Relaxed structures from a DFT study of atomic Si adsorbed on Rh(111) precovered with 7.9 CO per nm²

They can include metastable forms and reference structures, such as a clean host or a free molecule. Learned potentials proposed many of the starting structures, and made any amorphous part.

A slab (C8O8Rh64Si), relaxed in rev-vdW-DF2 with the first 32 atoms held:
81
Lattice="10.7803 0 0 -5.3901 9.336 0 0 0 22.5" pbc="T T F"
Rh 0 1.556 6
Rh 2.695 1.556 6
Rh 5.39 1.556 6
Rh 8.085 1.556 6
Rh -1.347 3.89 6
Rh 1.347 3.89 6
Rh 4.043 3.89 6
Rh 6.738 3.89 6
Rh -2.695 6.224 6
Rh 0 6.224 6
Rh 2.695 6.224 6
Rh 5.39 6.224 6
Rh -4.043 8.558 6
Rh -1.348 8.558 6
Rh 1.348 8.558 6
Rh 4.043 8.558 6
Rh 1.347 0.778 8.2
Rh 4.043 0.778 8.2
Rh 6.738 0.778 8.2
Rh 9.433 0.778 8.2
Rh 0 3.112 8.2
Rh 2.695 3.112 8.2
Rh 5.39 3.112 8.2
Rh 8.085 3.112 8.2
Rh -1.347 5.446 8.2
Rh 1.347 5.446 8.2
Rh 4.043 5.446 8.2
Rh 6.738 5.446 8.2
Rh -2.695 7.78 8.2
Rh 0 7.78 8.2
Rh 2.695 7.78 8.2
Rh 5.39 7.78 8.2
Rh 4.03 2.346 10.348
Rh -1.348 2.346 10.353
Rh 1.345 2.332 10.36
Rh 6.734 2.332 10.38
Rh -0.009 4.67 10.365
Rh 2.701 4.672 10.366
Rh 5.393 4.671 10.381
Rh 8.077 4.671 10.381
Rh -1.349 7.017 10.394
Rh 1.342 7.003 10.356
Rh 4.038 7.016 10.389
Rh 6.73 7.008 10.362
Rh -5.384 9.33 10.368
Rh -2.703 9.329 10.367
Rh -0.003 9.333 10.377
Rh 2.695 9.334 10.379
Rh -0.048 1.545 12.571
Rh 2.729 1.549 12.572
Rh 5.378 1.559 12.585
Rh 8.081 1.56 12.594
Rh -1.35 3.899 12.585
Rh 1.342 3.901 12.565
Rh 4.034 3.901 12.59
Rh -2.69 6.215 12.646
Rh 5.377 6.217 12.644
Rh -4.051 8.554 12.59
Rh 1.339 8.557 12.636
Rh 6.732 3.862 12.693
Rh 0.003 6.219 12.651
Rh 2.683 6.219 12.653
Rh -1.382 8.603 12.693
Rh 4.06 8.601 12.686
C 6.733 0.771 14.014
C -4.043 7.003 14.03
C -1.306 5.421 14.064
C 3.981 5.421 14.067
C 1.347 6.982 14.085
Si 1.339 2.337 14.259
C 6.723 3.828 14.541
C -1.471 8.788 14.531
C 4.144 8.781 14.526
O 6.723 0.852 15.194
O -1.317 5.323 15.24
O 3.994 5.325 15.242
O -4.046 7.091 15.21
O 1.343 7.008 15.264
O 6.722 3.826 15.689
O -1.513 8.88 15.675
O 4.189 8.87 15.67

A slab (C8O8Rh64Si), relaxed in rev-vdW-DF2 with the first 32 atoms held:
81
Lattice="10.7803 0 0 -5.3901 9.336 0 0 0 22.5" pbc="T T F"
Rh 0 1.556 6
Rh 2.695 1.556 6
Rh 5.39 1.556 6
Rh 8.085 1.556 6
Rh -1.347 3.89 6
Rh 1.347 3.89 6
Rh 4.043 3.89 6
Rh 6.738 3.89 6
Rh -2.695 6.224 6
Rh 0 6.224 6
Rh 2.695 6.224 6
Rh 5.39 6.224 6
Rh -4.043 8.558 6
Rh -1.348 8.558 6
Rh 1.348 8.558 6
Rh 4.043 8.558 6
Rh 1.347 0.778 8.2
Rh 4.043 0.778 8.2
Rh 6.738 0.778 8.2
Rh 9.433 0.778 8.2
Rh 0 3.112 8.2
Rh 2.695 3.112 8.2
Rh 5.39 3.112 8.2
Rh 8.085 3.112 8.2
Rh -1.347 5.446 8.2
Rh 1.347 5.446 8.2
Rh 4.043 5.446 8.2
Rh 6.738 5.446 8.2
Rh -2.695 7.78 8.2
Rh 0 7.78 8.2
Rh 2.695 7.78 8.2
Rh 5.39 7.78 8.2
Rh 2.678 4.673 10.348
Rh 2.687 0.006 10.382
Rh 10.77 0.004 10.362
Rh 1.346 2.33 10.381
Rh 4.042 2.338 10.38
Rh 6.739 2.335 10.38
Rh 9.418 2.331 10.388
Rh -0.001 4.661 10.366
Rh 5.39 4.673 10.377
Rh 8.08 4.672 10.355
Rh -1.355 7.009 10.365
Rh 1.347 7.006 10.361
Rh 4.044 7.012 10.367
Rh 6.723 6.996 10.394
Rh -0.011 9.33 10.353
Rh 2.702 9.334 10.369
Rh -0.003 1.572 12.644
Rh 5.383 1.558 12.594
Rh 1.331 3.893 12.59
Rh 4.032 3.9 12.585
Rh 6.733 3.899 12.636
Rh -0.015 6.223 12.565
Rh 2.716 6.199 12.572
Rh -4.035 8.559 12.646
Rh -1.359 8.556 12.586
Rh 1.332 8.606 12.572
Rh 4.04 8.568 12.59
Rh 8.055 1.52 12.686
Rh 2.715 1.576 12.692
Rh -1.352 3.904 12.653
Rh -2.692 6.226 12.651
Rh 5.331 6.231 12.692
C 10.775 0.003 14.03
C 5.395 3.122 14.015
C -0.015 3.174 14.067
C -2.683 4.684 14.084
C -2.664 7.764 14.065
Si 1.336 7.007 14.259
C 7.939 1.359 14.525
C 2.739 1.603 14.54
C 5.114 6.217 14.529
O 5.319 3.09 15.195
O 0.073 3.211 15.243
O -2.592 7.824 15.241
O 5.307 9.295 15.21
O 8.073 4.673 15.263
O 7.883 1.28 15.67
O 2.735 1.611 15.688
O 5.005 6.209 15.673

A slab (C8O8Rh64Si), relaxed in rev-vdW-DF2 with the first 32 atoms held:
81
Lattice="10.7803 0 0 -5.3901 9.336 0 0 0 22.5" pbc="T T F"
Rh 0 1.556 6
Rh 2.695 1.556 6
Rh 5.39 1.556 6
Rh 8.085 1.556 6
Rh -1.347 3.89 6
Rh 1.347 3.89 6
Rh 4.043 3.89 6
Rh 6.738 3.89 6
Rh -2.695 6.224 6
Rh 0 6.224 6
Rh 2.695 6.224 6
Rh 5.39 6.224 6
Rh -4.043 8.558 6
Rh -1.348 8.558 6
Rh 1.348 8.558 6
Rh 4.043 8.558 6
Rh 1.347 0.778 8.2
Rh 4.043 0.778 8.2
Rh 6.738 0.778 8.2
Rh 9.433 0.778 8.2
Rh 0 3.112 8.2
Rh 2.695 3.112 8.2
Rh 5.39 3.112 8.2
Rh 8.085 3.112 8.2
Rh -1.347 5.446 8.2
Rh 1.347 5.446 8.2
Rh 4.043 5.446 8.2
Rh 6.738 5.446 8.2
Rh -2.695 7.78 8.2
Rh 0 7.78 8.2
Rh 2.695 7.78 8.2
Rh 5.39 7.78 8.2
Rh 6.73 7.008 10.348
Rh 2.689 0.011 10.376
Rh 1.35 2.337 10.362
Rh 4.031 2.338 10.365
Rh 6.73 2.336 10.381
Rh 9.426 2.341 10.352
Rh -2.698 4.673 10.379
Rh -0.003 4.668 10.364
Rh 2.701 4.665 10.363
Rh 5.391 4.667 10.38
Rh -1.345 7.011 10.381
Rh 1.346 7.01 10.355
Rh 4.034 7.008 10.383
Rh -5.379 9.328 10.353
Rh -0.015 9.331 10.394
Rh 2.693 9.334 10.385
Rh -0.064 1.537 12.546
Rh -4.055 8.542 12.515
Rh 5.392 1.561 12.643
Rh 8.069 1.56 12.582
Rh -1.343 3.898 12.605
Rh 1.323 3.912 12.556
Rh 4.04 3.91 12.641
Rh -2.703 6.236 12.584
Rh 0.001 6.233 12.641
Rh 5.386 6.227 12.588
Rh 1.338 8.562 12.643
Rh 2.682 1.576 12.705
Rh 6.761 3.913 12.689
Rh 2.685 6.223 12.653
Rh -1.423 8.571 12.692
Rh 4.085 8.581 12.696
C -1.291 5.416 14.028
C 6.739 0.746 14.059
C 4.092 2.345 14.071
C 4.006 5.46 14.064
C 1.343 6.979 14.083
Si 1.068 2.441 14.306
C 6.81 3.948 14.537
C -1.692 8.556 14.522
C 4.306 8.692 14.527
O 6.834 0.808 15.233
O -1.375 5.404 15.207
O 4.11 5.512 15.238
O 4.112 2.362 15.256
O 1.336 6.995 15.262
O 6.825 3.955 15.685
O -1.841 8.548 15.662
O 4.438 8.748 15.668

A slab (C8O8Rh64Si), relaxed in rev-vdW-DF2 with the first 32 atoms held:
81
Lattice="10.7803 0 0 -5.3901 9.336 0 0 0 22.5" pbc="T T F"
Rh 0 1.556 6
Rh 2.695 1.556 6
Rh 5.39 1.556 6
Rh 8.085 1.556 6
Rh -1.347 3.89 6
Rh 1.347 3.89 6
Rh 4.043 3.89 6
Rh 6.738 3.89 6
Rh -2.695 6.224 6
Rh 0 6.224 6
Rh 2.695 6.224 6
Rh 5.39 6.224 6
Rh -4.043 8.558 6
Rh -1.348 8.558 6
Rh 1.348 8.558 6
Rh 4.043 8.558 6
Rh 1.347 0.778 8.2
Rh 4.043 0.778 8.2
Rh 6.738 0.778 8.2
Rh 9.433 0.778 8.2
Rh 0 3.112 8.2
Rh 2.695 3.112 8.2
Rh 5.39 3.112 8.2
Rh 8.085 3.112 8.2
Rh -1.347 5.446 8.2
Rh 1.347 5.446 8.2
Rh 4.043 5.446 8.2
Rh 6.738 5.446 8.2
Rh -2.695 7.78 8.2
Rh 0 7.78 8.2
Rh 2.695 7.78 8.2
Rh 5.39 7.78 8.2
Rh -2.707 9.333 10.349
Rh 8.076 0.004 10.364
Rh 10.769 0.001 10.379
Rh -1.339 2.326 10.388
Rh 1.342 2.338 10.361
Rh 4.045 2.338 10.365
Rh 6.729 2.331 10.391
Rh -2.69 4.665 10.36
Rh -0.014 4.677 10.363
Rh 2.693 4.683 10.376
Rh 5.386 4.669 10.359
Rh -4.046 7.007 10.361
Rh -1.348 7 10.36
Rh 1.346 7.005 10.389
Rh 4.031 7.001 10.388
Rh 0.02 9.335 10.361
Rh 2.684 1.578 12.513
Rh -1.365 8.623 12.548
Rh 8.082 1.568 12.646
Rh -1.369 3.874 12.636
Rh 1.356 3.875 12.576
Rh 4.03 3.893 12.58
Rh -2.724 6.237 12.559
Rh -4.055 8.543 12.603
Rh 1.337 8.568 12.586
Rh 0.057 1.549 12.686
Rh 5.328 1.544 12.689
Rh 6.741 3.898 12.658
Rh -0.02 6.226 12.702
Rh 2.657 6.211 12.676
Rh 5.391 6.225 12.65
Rh 4.041 8.559 12.652
C 8.071 0.017 14.033
C 0.014 4.605 14.016
C 5.416 4.673 14.046
C 8.065 3.131 14.103
C 5.434 7.75 14.071
Si -1.538 7.186 14.305
C 5.093 1.436 14.519
C 0.325 1.519 14.517
C 2.615 6.201 14.526
O 0.103 4.519 15.198
O 5.289 4.603 15.218
O 5.495 7.793 15.249
O 2.586 9.299 15.21
O 8.08 3.125 15.28
O 4.965 1.377 15.661
O 0.486 1.498 15.654
O 2.604 6.2 15.673

A slab (C8O8Rh64Si), relaxed in rev-vdW-DF2 with the first 32 atoms held:
81
Lattice="10.7803 0 0 -5.3901 9.336 0 0 0 22.5" pbc="T T F"
Rh 0 1.556 6
Rh 2.695 1.556 6
Rh 5.39 1.556 6
Rh 8.085 1.556 6
Rh -1.347 3.89 6
Rh 1.347 3.89 6
Rh 4.043 3.89 6
Rh 6.738 3.89 6
Rh -2.695 6.224 6
Rh 0 6.224 6
Rh 2.695 6.224 6
Rh 5.39 6.224 6
Rh -4.043 8.558 6
Rh -1.348 8.558 6
Rh 1.348 8.558 6
Rh 4.043 8.558 6
Rh 1.347 0.778 8.2
Rh 4.043 0.778 8.2
Rh 6.738 0.778 8.2
Rh 9.433 0.778 8.2
Rh 0 3.112 8.2
Rh 2.695 3.112 8.2
Rh 5.39 3.112 8.2
Rh 8.085 3.112 8.2
Rh -1.347 5.446 8.2
Rh 1.347 5.446 8.2
Rh 4.043 5.446 8.2
Rh 6.738 5.446 8.2
Rh -2.695 7.78 8.2
Rh 0 7.78 8.2
Rh 2.695 7.78 8.2
Rh 5.39 7.78 8.2
Rh 4.053 2.333 10.347
Rh -0.003 0.005 10.363
Rh 5.386 0 10.388
Rh 1.338 2.337 10.373
Rh 6.727 2.335 10.366
Rh 9.427 2.33 10.364
Rh -2.688 4.664 10.372
Rh -0.002 4.668 10.367
Rh 2.692 4.669 10.372
Rh 5.385 4.668 10.378
Rh -4.038 6.997 10.364
Rh -1.354 7.002 10.367
Rh 1.348 7.014 10.372
Rh 4.034 6.999 10.365
Rh -2.697 9.333 10.364
Rh 2.682 9.333 10.39
Rh -0.03 1.522 12.602
Rh 2.7 1.582 12.561
Rh 5.373 1.57 12.588
Rh -1.301 3.881 12.579
Rh 3.984 3.876 12.579
Rh 6.731 3.896 12.643
Rh -2.72 6.194 12.637
Rh -0.004 6.23 12.589
Rh 2.684 6.243 12.589
Rh -4.074 8.566 12.563
Rh 8.074 1.563 12.665
Rh 5.392 6.222 12.662
Rh -1.369 8.548 12.708
Rh 1.308 8.546 12.675
Rh 4.043 8.558 12.656
Rh 1.34 3.891 12.754
C 6.712 2.368 14.046
C -1.347 6.881 14.035
C 9.444 0.795 14.083
C 6.701 5.423 14.111
C 4.081 7.004 14.056
C -0.096 3.845 14.188
C 2.79 3.86 14.187
Si 2.51 0.144 14.326
C 1.257 8.521 14.527
O 6.589 2.303 15.219
O -1.271 6.804 15.215
O 3.955 6.943 15.227
O 9.512 0.829 15.259
O 6.721 5.431 15.286
O -0.212 3.833 15.351
O 2.897 3.867 15.353
O 1.24 8.511 15.674
